Relaxed point defects in Tl2Pt2O7 (Fd-3m)

Each is one defect in a periodic cell, named by the atoms that it adds and removes. Nearby atoms may have rearranged, and its site needn't be the most stable one. Unless it was free, the lattice is the bulk crystal's, which may come from another functional.

One interstitial Tl atom (O56Pt16Tl17, charge +2, atomic moments summing to 0.9 μB), loosely relaxed in r2SCAN:
89
Lattice="0 10.1883 0 -10.1883 0 0 0 0 10.1883" pbc="T T T"
O -1.313 3.779 0.772
O -6.382 8.9 0.833
O -1.791 1.098 1.081
O -3.997 3.303 1.08
O -6.074 1.229 1.213
O -8.945 1.26 1.24
O -3.834 6.338 1.241
O -6.767 6.369 1.236
O -8.913 8.515 1.236
O -3.866 9.209 1.213
O -8.905 4.266 1.275
O -0.828 6.378 1.276
O -6.433 3.824 1.641
O -1.271 8.85 1.641
Pt -5.257 2.498 2.48
Pt -7.615 5.139 2.54
Tl -5.136 7.624 2.506
Pt -10.144 7.668 2.541
Pt -2.597 10.026 2.48
Tl -7.659 10.147 2.506
Tl -9.825 2.661 2.639
Tl -2.439 2.657 2.649
Tl -2.433 5.459 2.641
O -4.003 1.092 3.281
O -8.852 6.431 3.425
O -1.312 0.783 3.759
O -6.435 1.655 3.805
O -4.312 3.783 3.759
O -6.33 5.979 3.796
O -3.439 8.848 3.805
O -6.362 8.921 3.787
O -9.304 8.953 3.796
O -8.423 3.905 3.887
O -1.134 3.96 3.943
O -1.189 6.86 3.888
O -8.905 1.293 4.242
O -3.802 6.379 4.243
Pt -0.011 0.012 5.066
Pt -7.615 2.558 5.121
Pt -5.083 5.084 5.066
Tl -7.612 7.671 5.088
Pt -2.537 7.668 5.121
Tl -5.113 10.17 5.083
Tl -10.092 5.191 5.175
Tl -2.433 2.661 5.447
O -6.331 3.814 5.964
O -1.28 8.952 5.964
O -3.835 1.259 6.32
O -5.949 6.357 6.341
O -8.926 9.334 6.341
O -6.768 1.253 6.351
O -0.829 1.29 6.363
O -8.851 3.446 6.414
O -3.804 4.265 6.363
O -8.856 6.427 6.407
O -1.648 6.431 6.414
O -3.842 8.515 6.351
O -6.374 8.909 6.746
O -1.188 3.907 6.847
Tl -5.137 2.523 7.607
Pt -5.108 7.633 7.615
Tl -2.572 10.146 7.607
Pt -7.65 10.175 7.615
Pt -10.144 2.558 7.652
Tl -7.613 5.106 7.652
Pt -2.537 5.138 7.651
Tl -10.177 7.67 7.652
O -8.915 1.252 8.494
O -3.843 6.367 8.494
O -1.272 1.656 8.833
O -3.439 3.822 8.832
O -6.381 0.846 8.88
O -9.304 3.816 8.933
O -6.362 3.805 8.903
O -1.279 5.978 8.933
O -6.376 6.76 8.89
O -8.523 8.907 8.89
O -4.248 8.902 8.88
O -1.289 8.921 8.904
O -3.863 1.231 9.188
O -8.925 6.358 9.312
Pt -2.596 2.498 10.011
Tl -7.658 2.523 10.127
Tl -2.572 7.625 10.128
Pt -5.125 10.158 10.14
Tl -5.113 5.099 10.153
Pt -0.011 5.083 10.182
Pt -7.649 7.634 10.157
Tl -10.184 10.17 10.153

One interstitial Pt atom (O56Pt17Tl16, charge +4, atomic moments summing to 1.9 μB), loosely relaxed in r2SCAN:
89
Lattice="0 10.1883 0 -10.1883 0 0 0 0 10.1883" pbc="T T T"
Pt -7.659 7.617 0.004
O -1.423 3.828 0.603
O -6.38 8.897 0.86
O -1.779 1.087 1.014
O -4.048 3.341 0.99
O -8.893 1.193 1.257
O -5.971 1.251 1.28
O -8.968 4.209 1.313
O -6.804 6.343 1.267
O -0.876 6.328 1.306
O -3.895 6.387 1.253
O -8.931 8.476 1.267
O -3.839 9.301 1.277
O -6.475 3.779 1.673
O -1.304 8.819 1.666
Pt -2.117 2.919 2.23
Pt -5.135 2.591 2.491
Tl -5.153 7.673 2.515
Tl -7.604 10.126 2.515
Pt -2.506 10.138 2.496
Pt -7.665 5.1 2.559
Pt -10.179 7.621 2.557
Tl -9.797 2.487 2.743
Tl -2.606 5.471 2.716
O -3.475 1.61 3.199
O -8.92 6.364 3.443
O -4.3 3.907 3.746
O -1.191 0.787 3.763
O -6.393 5.993 3.808
O -9.29 8.889 3.812
O -6.343 8.936 3.829
O -6.235 1.698 3.883
O -8.452 3.848 3.899
O -1.335 3.817 3.918
O -1.25 6.83 3.887
O -3.395 9.035 3.879
O -8.782 1.197 4.273
O -3.892 6.495 4.264
Pt -7.568 2.54 5.134
Tl -10.152 5.136 5.147
Pt -5.119 5.129 5.071
Tl -7.642 7.639 5.108
Pt -2.552 7.708 5.129
Pt -10.153 10.157 5.08
Tl -5.143 10.137 5.176
Tl -2.514 2.577 5.296
O -6.337 3.834 5.97
O -1.259 8.941 5.972
O -3.842 1.252 6.324
O -0.825 1.284 6.319
O -3.805 4.27 6.309
O -6.754 1.251 6.394
O -8.867 3.4 6.385
O -8.9 6.377 6.436
O -5.966 6.37 6.365
O -1.686 6.415 6.381
O -3.837 8.527 6.393
O -8.91 9.306 6.37
O -1.225 3.867 6.765
O -6.385 8.895 6.794
Pt -10.17 2.549 7.616
Tl -5.16 2.535 7.588
Pt -2.543 5.115 7.609
Tl -2.551 10.131 7.592
Tl -7.641 5.087 7.655
Pt -5.111 7.623 7.65
Tl 0 7.641 7.659
Pt -7.658 10.165 7.653
O -8.944 1.252 8.5
O -3.834 6.343 8.497
O -1.318 1.653 8.779
O -3.464 3.785 8.76
O -6.411 0.835 8.936
O -9.322 3.809 8.92
O -6.384 3.805 8.896
O -1.272 5.966 8.909
O -6.384 6.757 8.913
O -8.522 8.891 8.914
O -4.259 8.87 8.934
O -1.282 8.908 8.901
O -3.89 1.194 9.162
O -8.923 6.341 9.357
Pt -2.654 2.477 9.931
Tl -5.161 5.131 10.148
Tl -2.566 7.613 10.149
Tl -7.667 2.521 10.154
Pt -0.008 5.083 10.186
Tl -10.149 10.129 10.151
Pt -5.117 10.162 10.174

One interstitial Pt atom (O56Pt17Tl16, charge +2), loosely relaxed in r2SCAN:
89
Lattice="0 10.1883 0 -10.1883 0 0 0 0 10.1883" pbc="T T T"
Tl -0.002 0.034 -0.001
Pt -2.551 2.551 0.003
Pt -0.025 5.119 0.002
O -6.361 8.877 0.828
O -1.321 3.866 0.888
O -6.833 6.314 1.165
O -3.781 9.331 1.233
O -6.006 1.134 1.314
O -8.934 1.281 1.287
O -1.669 1.279 1.272
O -9.017 4.236 1.316
O -0.814 6.439 1.271
O -3.84 6.534 1.298
O -8.891 8.538 1.261
O -3.871 3.151 1.354
O -1.227 8.942 1.688
O -6.582 3.544 1.755
Pt -4.665 4.788 2.113
Pt -7.678 5.058 2.504
Tl -5.065 7.836 2.518
Pt -2.528 10.174 2.547
Pt -5.18 2.304 2.636
Tl -0.02 2.533 2.567
Tl -2.192 5.288 2.637
Pt -10.118 7.693 2.559
Tl -7.697 10.158 2.551
O -8.79 6.444 3.409
O -3.862 1.133 3.461
O -6.012 5.755 3.464
O -1.298 0.875 3.837
O -8.529 3.841 3.841
O -6.382 8.874 3.836
O -3.375 8.877 3.813
O -9.305 8.963 3.838
O -6.444 1.531 3.893
O -1.236 3.803 3.903
O -1.14 6.831 3.905
O -4.301 3.543 4.038
O -8.954 1.306 4.24
O -3.711 6.312 4.285
Pt -0.016 0.032 5.114
Pt -7.664 2.546 5.116
Tl -2.529 2.534 5.146
Tl -10.143 5.082 5.146
Pt -5.051 5.058 5.13
Pt -2.511 7.644 5.129
Tl -7.687 7.736 5.139
Tl -5.1 10.159 5.151
O -6.39 3.841 5.981
O -1.272 8.946 5.997
O -5.957 6.444 6.242
O -3.808 8.538 6.343
O -6.788 1.306 6.405
O -3.836 1.281 6.387
O -0.882 1.294 6.385
O -8.927 3.434 6.378
O -8.902 6.412 6.353
O -1.648 6.376 6.4
O -8.93 9.361 6.382
O -3.865 4.237 6.472
O -1.291 3.838 6.806
O -6.386 8.963 6.757
Tl -2.547 0.034 7.642
Tl -7.695 5.082 7.595
Pt -5.106 7.693 7.57
Tl -0.007 7.676 7.647
Pt -7.662 0.032 7.656
Tl -5.116 2.535 7.66
Pt -0.016 2.57 7.657
Pt -2.549 5.12 7.666
O -8.933 1.293 8.523
O -3.818 6.44 8.454
O -6.453 6.832 8.78
O -6.385 0.875 8.939
O -1.284 1.714 8.923
O -9.353 3.838 8.932
O -6.451 3.805 8.877
O -1.285 6.003 8.926
O -8.545 8.946 8.913
O -4.235 8.943 8.866
O -1.27 8.973 8.91
O -3.437 3.867 8.964
O -3.822 1.281 9.309
O -8.948 6.377 9.289
Tl -5.184 5.292 9.832
Tl -7.692 2.532 10.169
Pt -7.677 7.645 10.152
Tl -2.515 7.703 10.156
Pt -5.095 10.174 10.168

One interstitial Pt atom (O56Pt17Tl16, charge +3, atomic moments summing to 0.9 μB), loosely relaxed in r2SCAN:
89
Lattice="0 10.1883 0 -10.1883 0 0 0 0 10.1883" pbc="T T T"
Tl -0.002 0.034 -0.001
Pt -2.548 2.553 0
O -6.361 8.882 0.83
O -1.319 3.867 0.884
O -6.847 6.324 1.191
O -3.776 9.33 1.228
O -5.993 1.144 1.316
O -8.931 1.284 1.29
O -1.67 1.279 1.269
O -9.018 4.235 1.31
O -0.812 6.444 1.26
O -3.853 6.517 1.311
O -8.892 8.535 1.26
O -3.863 3.154 1.358
O -1.227 8.943 1.691
O -6.581 3.563 1.754
Pt -4.683 4.778 2.129
Pt -7.686 5.056 2.503
Tl -5.065 7.848 2.517
Pt -2.527 10.174 2.545
Pt -5.178 2.312 2.636
Tl -0.025 2.527 2.568
Tl -2.182 5.287 2.616
Pt -10.122 7.692 2.557
Tl -7.702 10.156 2.554
O -3.863 1.141 3.45
O -8.793 6.441 3.402
O -6.018 5.747 3.469
O -1.301 0.876 3.838
O -8.532 3.844 3.842
O -6.383 8.877 3.836
O -3.378 8.881 3.813
O -9.306 8.959 3.838
O -6.443 1.538 3.892
O -1.244 3.805 3.895
O -1.146 6.828 3.899
O -4.3 3.562 4.039
O -8.952 1.304 4.246
O -3.738 6.322 4.299
Pt -0.018 0.028 5.111
Pt -7.665 2.55 5.116
Pt -5.05 5.056 5.139
Pt -2.513 7.641 5.125
Tl -7.691 7.74 5.142
Tl -2.512 2.528 5.158
Tl -10.15 5.08 5.152
Tl -5.103 10.157 5.155
O -6.391 3.844 5.983
O -1.277 8.94 5.984
O -5.95 6.442 6.244
O -3.808 8.535 6.343
O -6.794 1.304 6.403
O -3.839 1.283 6.385
O -0.879 1.287 6.387
O -8.927 3.431 6.379
O -8.903 6.412 6.354
O -1.65 6.373 6.394
O -8.932 9.362 6.384
O -3.859 4.236 6.473
O -1.289 3.836 6.805
O -6.386 8.959 6.758
Tl -2.547 0.034 7.642
Tl -7.7 5.081 7.602
Pt -5.105 7.693 7.573
Tl -0.004 7.673 7.645
Pt -7.659 0.028 7.659
Tl -5.118 2.528 7.665
Pt -0.018 2.568 7.658
Pt -2.543 5.119 7.666
O -8.936 1.288 8.519
O -3.807 6.446 8.452
O -6.447 6.829 8.786
O -6.386 0.876 8.942
O -1.285 1.713 8.924
O -9.352 3.836 8.929
O -6.443 3.807 8.885
O -1.28 6.003 8.922
O -8.533 8.941 8.917
O -4.239 8.944 8.867
O -1.261 8.971 8.9
O -3.433 3.868 8.963
O -3.819 1.281 9.311
O -8.942 6.374 9.29
Tl -5.163 5.29 9.822
Tl -7.704 2.528 10.153
Pt -0.024 5.119 10.184
Pt -7.673 7.643 10.153
Tl -2.514 7.704 10.155
Pt -5.092 10.175 10.167

One interstitial Pt atom (O56Pt17Tl16, charge +1, atomic moments summing to 1 μB), loosely relaxed in r2SCAN:
89
Lattice="0 10.1883 0 -10.1883 0 0 0 0 10.1883" pbc="T T T"
Tl -10.185 0.038 0.005
Pt -2.555 2.545 0.008
O -6.359 8.878 0.828
O -1.317 3.859 0.878
O -6.838 6.324 1.196
O -3.761 6.655 1.217
O -3.786 9.367 1.239
O -6.022 1.131 1.311
O -8.933 1.283 1.291
O -1.669 1.282 1.279
O -9.016 4.23 1.313
O -0.797 6.44 1.264
O -8.886 8.537 1.265
O -3.881 3.122 1.367
O -1.209 8.962 1.689
O -6.588 3.54 1.77
Pt -4.661 4.795 2.113
Pt -7.687 5.051 2.521
Tl -5.048 7.803 2.501
Pt -5.193 2.284 2.647
Tl -0.028 2.541 2.564
Tl -2.228 5.309 2.594
Pt -10.116 7.691 2.559
Tl -7.692 10.15 2.55
Pt -2.528 10.183 2.555
O -8.81 6.431 3.417
O -3.859 1.129 3.477
O -6.088 5.773 3.54
O -1.293 0.876 3.845
O -8.538 3.826 3.846
O -6.368 8.857 3.822
O -3.376 8.878 3.812
O -9.302 8.958 3.844
O -6.455 1.511 3.904
O -1.245 3.819 3.887
O -1.154 6.826 3.892
O -4.319 3.54 4.043
O -8.959 1.299 4.241
O -3.743 6.324 4.291
Pt -0.014 0.026 5.117
Pt -7.672 2.534 5.123
Tl -2.54 2.546 5.131
Tl -10.154 5.081 5.136
Pt -5.068 5.052 5.14
Pt -2.52 7.641 5.125
Tl -7.668 7.709 5.121
Tl -5.099 10.151 5.145
O -6.395 3.827 5.989
O -1.272 8.939 5.995
O -8.897 6.399 6.348
O -5.965 6.432 6.262
O -3.813 8.538 6.339
O -6.79 1.299 6.409
O -3.84 1.284 6.386
O -0.885 1.29 6.383
O -8.929 3.435 6.38
O -1.651 6.371 6.39
O -8.928 9.346 6.379
O -3.862 4.23 6.47
O -1.287 3.831 6.801
O -6.391 8.958 6.754
Tl -2.553 0.04 7.638
Tl -7.685 5.081 7.605
Pt -5.107 7.692 7.569
Tl -0.001 7.664 7.641
Pt -7.666 0.026 7.655
Tl -5.114 2.542 7.667
Pt -0.015 2.564 7.655
Pt -2.543 5.114 7.659
O -3.812 6.441 8.438
O -8.932 1.29 8.526
O -6.439 6.826 8.795
O -4.236 8.963 8.849
O -6.393 0.875 8.933
O -1.283 1.712 8.922
O -9.349 3.831 8.927
O -6.435 3.82 8.886
O -1.267 6.003 8.908
O -8.542 8.939 8.913
O -1.257 8.983 8.898
O -3.427 3.86 8.96
O -3.829 1.284 9.31
O -8.937 6.372 9.291
Tl -5.141 5.31 9.869
Tl -2.495 7.744 10.137
Tl -7.679 2.545 10.18
Pt -0.017 5.114 10.184
Pt -7.672 7.641 10.16
Pt -5.101 10.184 10.169

O in place of one Tl atom (O57Pt16Tl15, charge +1, atomic moments summing to 1.8 μB), loosely relaxed in r2SCAN:
88
Lattice="0 10.1883 0 -10.1883 0 0 0 0 10.1883" pbc="T T T"
Tl -7.702 2.488 0.013
Tl -5.126 5.067 0.011
Tl -2.561 7.631 0.052
O -1.298 3.846 0.857
O -6.35 8.895 0.854
O -8.906 1.286 1.281
O -5.956 1.255 1.26
O -3.827 3.401 1.268
O -8.938 4.234 1.262
O -3.86 6.332 1.288
O -6.789 6.364 1.27
O -0.871 6.37 1.27
O -3.824 9.321 1.275
O -1.763 1.357 1.355
O -8.839 8.422 1.351
O -6.376 3.816 1.685
O -1.345 8.847 1.762
Tl -7.703 0.008 2.487
Pt -5.105 2.537 2.538
Tl -0.001 2.49 2.488
Pt -7.656 5.087 2.539
Pt -0.013 7.647 2.542
Tl -2.56 5.074 2.556
Tl -5.121 7.634 2.555
Pt -2.552 10.182 2.55
O -3.826 1.264 3.387
O -8.93 6.371 3.381
O -1.292 0.855 3.841
O -6.376 1.67 3.818
O -8.528 3.818 3.819
O -4.237 3.818 3.818
O -1.258 3.805 3.806
O -6.376 5.957 3.819
O -1.283 6.781 3.82
O -9.342 8.908 3.833
O -6.398 8.936 3.799
O -3.418 8.907 3.825
O -8.936 1.261 4.231
O -3.818 6.373 4.231
Tl -5.129 0.011 5.066
Pt -7.656 2.537 5.089
Tl -2.559 2.559 5.073
Tl -10.181 5.065 5.067
Pt -5.096 5.097 5.098
Tl -7.635 7.634 5.071
Pt -2.545 7.646 5.111
Pt -0.015 10.178 5.111
O -6.376 3.818 5.962
O -1.279 8.909 6.014
O -3.864 1.296 6.32
O -8.896 6.319 6.312
O -6.797 1.27 6.371
O -0.875 1.269 6.369
O -8.927 3.387 6.376
O -3.819 4.236 6.375
O -5.956 6.373 6.376
O -1.666 6.37 6.368
O -3.821 8.521 6.37
O -8.918 9.314 6.361
O -1.279 3.823 6.789
O -6.366 8.912 6.782
Tl -2.571 0.052 7.623
Pt -0.017 2.538 7.648
Tl -5.124 2.555 7.635
Tl -7.637 5.068 7.635
Pt -2.544 5.114 7.646
Tl -10.132 7.627 7.627
Pt -5.079 7.647 7.645
Pt -7.648 10.174 7.639
O -8.862 1.33 8.425
O -3.819 6.373 8.509
O -1.355 1.751 8.84
O -8.446 8.828 8.832
O -6.358 0.848 8.901
O -9.344 3.829 8.908
O -6.402 3.792 8.947
O -3.423 3.83 8.907
O -1.274 6.011 8.906
O -6.364 6.769 8.907
O -4.184 8.915 8.908
O -1.064 9.147 9.141
O -3.831 1.28 9.312
O -8.911 6.355 9.311
O -0.302 9.933 9.889
Pt -2.558 2.555 10.18
Pt -0.015 5.111 10.177
Pt -7.639 7.631 10.177
Pt -5.08 10.177 10.177

O in place of one Tl atom (O57Pt16Tl15, charge +3), loosely relaxed in r2SCAN:
88
Lattice="0 10.1883 0 -10.1883 0 0 0 0 10.1883" pbc="T T T"
Pt -5.12 0.005 0.004
Pt -2.543 2.535 0.003
Pt -10.184 5.068 0.004
Pt -7.653 7.646 0.003
O -9.88 0.282 0.264
O -1.271 3.812 0.873
O -6.376 8.917 0.874
O -9.14 1.041 1.036
O -3.817 6.371 1.212
O -6.006 1.275 1.274
O -1.77 1.344 1.34
O -3.812 3.388 1.275
O -8.914 4.182 1.274
O -0.858 6.35 1.273
O -6.8 6.375 1.274
O -8.845 8.42 1.34
O -3.839 9.33 1.272
O -6.368 3.82 1.684
O -1.36 8.829 1.768
Pt -2.543 0.003 2.531
Pt -5.112 2.54 2.54
Pt -7.648 5.076 2.541
Tl -2.56 5.109 2.548
Pt -10.186 7.646 2.532
Tl -5.079 7.628 2.548
Tl -0.044 2.57 2.572
Tl -7.615 10.146 2.575
O -3.815 1.273 3.377
O -8.915 6.373 3.377
O -1.272 0.867 3.81
O -6.366 1.67 3.822
O -8.519 3.822 3.822
O -4.233 3.811 3.808
O -6.377 5.955 3.808
O -1.27 6.805 3.802
O -9.32 8.916 3.81
O -3.382 8.918 3.801
O -1.288 3.866 3.874
O -6.322 8.901 3.875
O -8.913 1.275 4.176
O -3.822 6.366 4.215
Pt -10.184 0.003 5.067
Pt -7.648 2.54 5.076
Tl -2.561 2.548 5.106
Pt -5.102 5.087 5.083
Tl -0.009 5.115 5.112
Tl -7.641 7.626 5.106
Pt -2.542 7.647 5.086
Tl -5.073 10.179 5.112
O -1.266 8.922 5.944
O -6.378 3.81 5.961
O -0.859 1.276 6.346
O -8.913 9.33 6.347
O -3.811 1.237 6.375
O -6.797 1.272 6.37
O -8.916 3.391 6.37
O -3.82 4.224 6.362
O -8.952 6.377 6.375
O -5.964 6.369 6.362
O -1.684 6.358 6.353
O -3.83 8.504 6.354
O -1.266 3.805 6.824
O -6.384 8.921 6.824
Pt -7.654 0.003 7.648
Pt -10.186 2.533 7.647
Tl -5.078 2.55 7.626
Tl -7.638 5.11 7.626
Pt -2.54 5.092 7.643
Pt -5.098 7.649 7.644
Tl -0.03 7.681 7.678
Tl -2.508 10.158 7.678
O -8.848 1.34 8.408
O -3.829 6.359 8.473
O -1.364 1.767 8.826
O -8.423 8.83 8.831
O -6.377 0.871 8.916
O -9.317 3.811 8.916
O -3.379 3.806 8.919
O -6.311 3.876 8.903
O -1.266 5.94 8.923
O -6.382 6.809 8.92
O -4.248 8.923 8.923
O -1.288 8.9 8.9
O -3.841 1.276 9.325
O -8.912 6.348 9.326
Tl -7.613 2.575 10.15
Tl -5.074 5.115 10.173
Tl -2.502 7.686 10.16

O in place of one Tl atom (O57Pt16Tl15, charge -1, atomic moments summing to 1.8 μB), loosely relaxed in r2SCAN:
88
Lattice="0 10.1883 0 -10.1883 0 0 0 0 10.1883" pbc="T T T"
Pt -5.112 0.004 0.002
Pt -2.561 2.557 0.004
Pt -10.184 5.076 0.002
Pt -7.63 7.628 0.003
Tl -2.463 7.724 0.031
O -9.929 0.262 0.278
O -1.293 3.832 0.861
O -6.356 8.894 0.862
O -9.157 1.031 1.035
O -6.023 1.264 1.266
O -1.727 1.329 1.325
O -3.845 3.426 1.279
O -8.923 4.165 1.266
O -6.763 6.343 1.279
O -0.85 6.34 1.295
O -3.79 6.398 1.251
O -8.86 8.46 1.325
O -3.848 9.337 1.295
O -6.394 3.794 1.649
O -1.311 8.877 1.728
Pt -5.129 2.536 2.533
Tl -0.097 2.536 2.534
Pt -7.652 5.059 2.533
Tl -2.559 5.113 2.548
Tl -5.075 7.628 2.547
Tl -7.652 10.091 2.534
Pt -2.559 0.006 2.555
Pt -10.182 7.629 2.555
O -3.845 1.279 3.418
O -8.909 6.343 3.418
O -1.29 0.861 3.828
O -6.395 1.647 3.791
O -8.541 3.793 3.791
O -4.252 3.81 3.804
O -1.315 3.848 3.847
O -6.377 5.936 3.804
O -1.28 6.772 3.825
O -9.327 8.898 3.828
O -6.34 8.873 3.847
O -3.415 8.908 3.824
O -8.921 1.267 4.16
O -3.823 6.365 4.231
Pt -10.184 0.004 5.074
Pt -7.652 2.536 5.057
Tl -2.559 2.55 5.11
Pt -5.104 5.084 5.081
Tl -0.02 5.116 5.115
Tl -7.638 7.628 5.11
Pt -2.541 7.647 5.105
Tl -5.072 10.168 5.114
O -6.379 3.809 5.937
O -1.26 8.928 5.961
O -6.763 1.282 6.341
O -0.852 1.293 6.341
O -8.906 3.425 6.341
O -8.895 9.337 6.341
O -3.792 1.255 6.393
O -3.825 4.237 6.363
O -8.932 6.396 6.393
O -5.95 6.363 6.364
O -1.66 6.382 6.379
O -3.806 8.526 6.379
O -1.279 3.828 6.773
O -6.36 8.909 6.772
Pt -7.63 0.005 7.627
Tl -5.076 2.55 7.626
Pt -10.182 2.557 7.626
Tl -7.638 5.111 7.626
Pt -2.542 5.108 7.643
Pt -5.082 7.647 7.645
Tl -2.463 0.034 7.724
Tl -10.154 7.726 7.724
O -8.864 1.323 8.455
O -3.809 6.38 8.519
O -6.354 0.86 8.891
O -1.313 1.727 8.874
O -9.328 3.833 8.891
O -6.341 3.846 8.869
O -3.415 3.826 8.905
O -1.259 5.958 8.924
O -6.362 6.771 8.905
O -8.462 8.874 8.873
O -4.229 8.929 8.925
O -1.293 8.895 8.896
O -3.847 1.295 9.33
O -8.892 6.34 9.33
Tl -7.656 2.532 10.085
Tl -5.073 5.115 10.165

O in place of one Tl atom (O57Pt16Tl15, charge -3), loosely relaxed in r2SCAN:
88
Lattice="0 10.1883 0 -10.1883 0 0 0 0 10.1883" pbc="T T T"
Pt -2.58 2.581 0
Tl -5.115 5.078 0.009
Tl -2.509 7.692 0.087
O -1.309 3.851 0.858
O -6.35 8.888 0.856
O -8.902 1.295 1.289
O -5.976 1.266 1.264
O -1.759 1.347 1.347
O -3.849 3.43 1.29
O -8.931 4.222 1.265
O -0.854 6.333 1.308
O -6.767 6.352 1.294
O -3.844 6.352 1.302
O -8.866 8.444 1.326
O -3.866 9.343 1.312
O -6.39 3.806 1.658
O -1.388 8.809 1.793
Tl -0.064 2.45 2.447
Tl -7.747 10.131 2.446
Pt -5.126 2.547 2.546
Pt -7.647 5.07 2.546
Pt -2.582 0 2.58
Tl -2.551 5.083 2.551
Tl -5.111 7.644 2.551
Pt -0.007 7.615 2.576
O -3.848 1.289 3.426
O -8.902 6.351 3.421
O -1.307 0.853 3.846
O -6.392 1.653 3.801
O -8.54 3.804 3.8
O -4.246 3.822 3.819
O -1.269 3.791 3.794
O -6.372 5.948 3.819
O -1.29 6.743 3.843
O -9.339 8.891 3.84
O -6.402 8.927 3.792
O -3.447 8.899 3.843
O -8.93 1.27 4.212
O -3.826 6.366 4.24
Tl -5.108 0.005 5.084
Pt -7.646 2.549 5.067
Tl -2.548 2.546 5.087
Tl -10.184 5.081 5.078
Pt -5.102 5.091 5.091
Tl -7.643 7.645 5.083
Pt -2.548 7.641 5.11
Pt -0.006 10.187 5.09
O -6.373 3.821 5.953
O -1.262 8.906 5.976
O -6.762 1.295 6.347
O -0.851 1.307 6.336
O -8.901 3.431 6.344
O -8.881 9.344 6.327
O -3.837 1.301 6.355
O -3.827 4.246 6.369
O -8.891 6.354 6.351
O -5.948 6.367 6.368
O -1.67 6.378 6.379
O -3.816 8.519 6.376
O -6.346 8.904 6.749
O -1.288 3.847 6.75
Pt -7.612 0.001 7.608
Tl -5.104 2.547 7.644
Pt -0.004 2.582 7.612
Tl -7.642 5.085 7.642
Pt -2.548 5.112 7.644
Pt -5.082 7.641 7.644
Tl -2.486 0.075 7.704
Tl -10.107 7.697 7.687
O -8.852 1.339 8.427
O -3.815 6.377 8.518
O -1.348 1.786 8.843
O -8.402 8.802 8.796
O -6.344 0.853 8.883
O -6.401 3.789 8.925
O -3.446 3.845 8.903
O -9.339 3.853 8.882
O -1.274 5.982 8.916
O -6.347 6.742 8.905
O -4.22 8.909 8.928
O -1.105 9.05 9.093
O -3.857 1.308 9.337
O -8.886 6.334 9.336
O -0.362 9.856 9.857
Tl -7.749 2.447 10.125
Pt -0.009 5.097 10.184
Pt -7.617 7.614 10.185
Pt -5.102 10.186 10.186

O in place of one Tl atom (O57Pt16Tl15, charge +2, atomic moments summing to 1 μB), loosely relaxed in r2SCAN:
88
Lattice="0 10.1883 0 -10.1883 0 0 0 0 10.1883" pbc="T T T"
Tl -7.698 2.495 0.021
Tl -5.132 5.06 0.017
Tl -2.589 7.603 0.057
O -1.29 3.838 0.853
O -6.355 8.903 0.853
O -8.916 1.276 1.276
O -5.956 1.256 1.258
O -3.823 3.394 1.265
O -8.938 4.237 1.258
O -3.873 6.32 1.3
O -6.797 6.37 1.266
O -0.872 6.365 1.271
O -3.827 9.32 1.271
O -1.788 1.368 1.365
O -8.823 8.404 1.366
O -6.375 3.818 1.689
O -1.364 8.828 1.775
Tl -7.695 0.022 2.498
Tl -10.17 2.498 2.498
Pt -5.101 2.532 2.534
Pt -7.661 5.093 2.534
Pt -0.011 7.64 2.543
Pt -2.553 10.182 2.543
Tl -2.561 5.068 2.558
Tl -5.124 7.632 2.558
O -3.824 1.265 3.387
O -8.929 6.369 3.387
O -1.288 0.849 3.836
O -6.376 1.674 3.819
O -8.518 3.817 3.819
O -4.241 3.818 3.818
O -1.248 3.795 3.794
O -6.375 5.953 3.818
O -1.284 6.784 3.818
O -9.344 8.905 3.837
O -6.398 8.944 3.794
O -3.408 8.91 3.818
O -8.936 1.256 4.234
O -3.818 6.375 4.227
Tl -5.133 0.014 5.061
Pt -7.66 2.533 5.093
Tl -2.559 2.559 5.068
Tl -10.18 5.06 5.062
Pt -5.094 5.1 5.101
Tl -7.635 7.634 5.069
Pt -2.548 7.645 5.11
Pt -0.015 10.179 5.114
O -6.376 3.817 5.958
O -1.284 8.909 6.013
O -3.878 1.299 6.313
O -8.894 6.315 6.313
O -6.8 1.266 6.372
O -0.873 1.27 6.368
O -8.927 3.392 6.372
O -3.819 4.231 6.377
O -5.963 6.373 6.377
O -1.679 6.365 6.365
O -3.828 8.515 6.364
O -8.924 9.32 6.368
O -1.281 3.821 6.791
O -6.372 8.912 6.791
Tl -2.595 0.056 7.597
Pt -0.014 2.545 7.642
Tl -5.126 2.558 7.634
Tl -7.635 5.067 7.635
Pt -2.547 5.109 7.646
Tl -10.137 7.598 7.599
Pt -5.083 7.645 7.646
Pt -7.648 10.179 7.641
O -8.839 1.354 8.405
O -3.827 6.365 8.505
O -1.369 1.767 8.827
O -8.425 8.823 8.826
O -6.357 0.849 8.905
O -9.344 3.836 8.905
O -3.41 3.817 8.909
O -1.281 6.01 8.909
O -6.375 6.783 8.909
O -4.183 8.911 8.909
O -6.404 3.788 8.951
O -0.989 9.206 9.192
O -3.827 1.271 9.316
O -8.922 6.365 9.316
O -0.253 9.956 9.891
Pt -2.553 2.545 10.18
Pt -0.015 5.113 10.179
Pt -7.647 7.639 10.18
Pt -5.079 10.179 10.179
